Relaxed structures: Fm-3m K2SnCl6(100) on R-3c Al2O3(01-12)

1 cell of K2SnCl6(100) on 2 of Al2O3(01-12), with [01-1] along [20-2-1]; the film is strained by +3.5% and −3.9% in the plane and +0.9% along its normal. The learned potential PET-MAD placed the film on the substrate, for up to three pairs of terminations. DFT then relaxed up to 6 Å on each side of the interface, with the rest of the substrate held and the rest of the film rigid, and the same atoms of each slab alone.

The interface (40 Al, 24 Cl, 8 K, 60 O and 4 Sn atoms), relaxed in r2SCAN+rVV10:
136
Lattice="4.7491 5.1145 0 -4.7491 5.1145 0 0 0 51.2" pbc="T T F"
O -0.766 3.574 6.893
O -1.608 6.132 6.891
O 3.141 6.132 6.891
O -0.766 8.689 6.893
Al -2.239 2.68 7.3
Al -0.135 5.237 7.3
Al 4.614 5.237 7.3
Al -2.239 7.795 7.3
O 0.93 1.597 7.806
O -3.304 4.154 7.806
O 1.445 4.154 7.806
O 0.93 6.712 7.806
Al 0.019 3.032 8.582
Al -2.392 5.589 8.581
Al 2.357 5.589 8.581
Al 0.019 8.146 8.582
O -1.639 2.291 9.03
O -0.735 4.849 9.031
O 4.014 4.849 9.031
O -1.639 7.406 9.03
O 0.736 3.118 10.307
O -3.111 5.676 10.307
O 1.638 5.676 10.307
O 0.736 8.232 10.307
Al -0.001 4.905 10.694
Al -2.373 7.463 10.693
Al 2.376 7.462 10.693
Al -0.001 10.02 10.694
O -0.92 1.233 11.401
O -1.454 3.791 11.401
O 3.295 3.791 11.401
O -0.92 6.348 11.401
Al 0 2.676 12.109
Al -2.375 5.233 12.109
Al 2.375 5.233 12.109
Al 0 7.79 12.109
O 1.647 1.909 12.464
O -4.022 4.466 12.464
O 0.727 4.466 12.464
O 1.647 7.023 12.464
O -0.727 2.763 13.809
O -1.647 5.32 13.809
O 3.102 5.32 13.809
O -0.727 7.878 13.809
Al 0 4.553 14.165
Al -2.374 7.11 14.165
Al 2.374 7.11 14.165
Al 0 9.668 14.165
O 1.454 3.438 14.873
O -3.829 5.995 14.873
O 0.92 5.995 14.873
O 1.454 8.553 14.873
Al 0 2.323 15.581
Al -2.374 4.881 15.581
Al 2.374 4.881 15.581
Al 0 7.438 15.581
O -0.727 4.114 15.936
O -1.647 6.671 15.936
O 3.102 6.671 15.936
O -0.727 9.228 15.936
O 0.727 2.411 17.281
O -3.102 4.968 17.281
O 1.647 4.968 17.281
O 0.727 7.525 17.281
Al 0 4.201 17.636
Al -2.374 6.758 17.636
Al 2.374 6.758 17.636
Al 0 9.315 17.636
O -1.454 3.084 18.332
O -0.921 5.641 18.328
O 3.829 5.644 18.334
O -1.455 8.199 18.331
Al -0.001 1.97 19.049
Al -2.376 4.526 19.04
Al 2.373 4.525 19.043
Al -0.002 7.079 19.047
O 0.734 3.755 19.434
O -3.104 6.317 19.431
O 1.638 6.311 19.431
O 0.728 8.872 19.424
O -0.732 2.038 20.724
O -1.622 4.583 20.701
O 3.084 4.58 20.715
O -0.733 7.129 20.719
Al -0.012 8.948 21.137
Al 0.027 3.84 21.157
Al -2.384 6.414 21.155
Al 2.359 6.383 21.153
O 1.431 2.718 21.942
O -3.817 5.279 21.868
O 0.919 5.271 21.946
O 1.449 7.838 21.877
Al -2.28 4.189 22.372
Al -0.125 1.624 22.454
Al 2.487 4.203 22.505
Al -0.106 6.766 22.502
O 3.13 5.879 22.834
O -0.751 8.448 22.808
O -0.795 3.311 22.898
O -1.613 5.848 22.869
Cl 0.805 6.956 24.877
Cl -4.046 5.418 25.006
Cl 2.108 3.617 25.061
K -0.968 4.393 25.335
Sn -0.432 8.713 26.107
Cl -3.172 3.538 27.587
Cl -1.254 6.827 27.554
Cl 3.431 5.211 27.78
K -3.486 6.016 29.447
Cl -0.615 3.6 29.451
K 1.278 6.303 29.519
Cl -0.774 1.141 31.887
Cl -3.156 3.633 31.882
Sn -0.742 3.6 31.884
Cl 1.673 3.567 31.887
Cl -0.712 6.058 31.885
Cl -0.743 3.6 34.321
K -3.119 6.157 34.373
K 1.63 6.158 34.379
Cl -0.741 8.714 34.429
Cl -0.712 0.944 36.867
Cl -3.076 3.567 36.869
Cl 1.593 3.633 36.864
Cl -0.774 6.256 36.869
Sn -0.742 8.714 36.866
K 1.627 6.152 39.297
Cl -0.748 8.714 39.307
K -3.121 6.16 39.38
Cl -0.734 3.602 39.459
Cl -0.698 1.151 41.82
Cl -0.792 6.04 41.827
Cl -3.173 3.532 41.888
Sn -0.743 3.596 41.907
Cl 1.686 3.661 41.906
K 1.63 6.164 43.783
Cl -0.761 3.592 44.362

The strained slab of Fm-3m K2SnCl6(100) alone (24 Cl, 8 K and 4 Sn atoms), relaxed in r2SCAN+rVV10:
36
Lattice="4.7491 5.1145 0 -4.7491 5.1145 0 0 0 33.6" pbc="T T F"
Cl -0.855 8.688 6.813
K -3.176 6.188 7.393
Cl 1.501 3.538 9.304
Cl -3.138 3.679 9.252
Cl 3.875 6.051 9.32
Sn -0.818 8.723 9.267
Cl -0.765 6.279 9.378
Cl -0.798 8.753 11.715
K 1.563 6.174 11.787
Cl -0.823 3.603 11.87
K -3.193 6.154 11.877
Cl -0.848 1.15 14.312
Cl -3.229 3.642 14.307
Sn -0.815 3.609 14.309
Cl 1.599 3.576 14.312
Cl -0.785 6.067 14.31
Cl -0.817 3.609 16.746
K -3.193 6.165 16.798
K 1.557 6.167 16.804
Cl -0.814 8.723 16.854
Cl -0.785 0.952 19.293
Cl -3.15 3.576 19.294
Cl 1.52 3.642 19.289
Cl -0.848 6.264 19.294
Sn -0.815 8.723 19.291
K 1.554 6.161 21.722
Cl -0.822 8.723 21.733
K -3.194 6.169 21.806
Cl -0.807 3.611 21.884
Cl -0.771 1.16 24.246
Cl -3.247 3.541 24.313
Sn -0.816 3.605 24.332
Cl 1.613 3.67 24.331
Cl -0.865 6.049 24.253
K 1.557 6.173 26.208
Cl -0.835 3.601 26.787
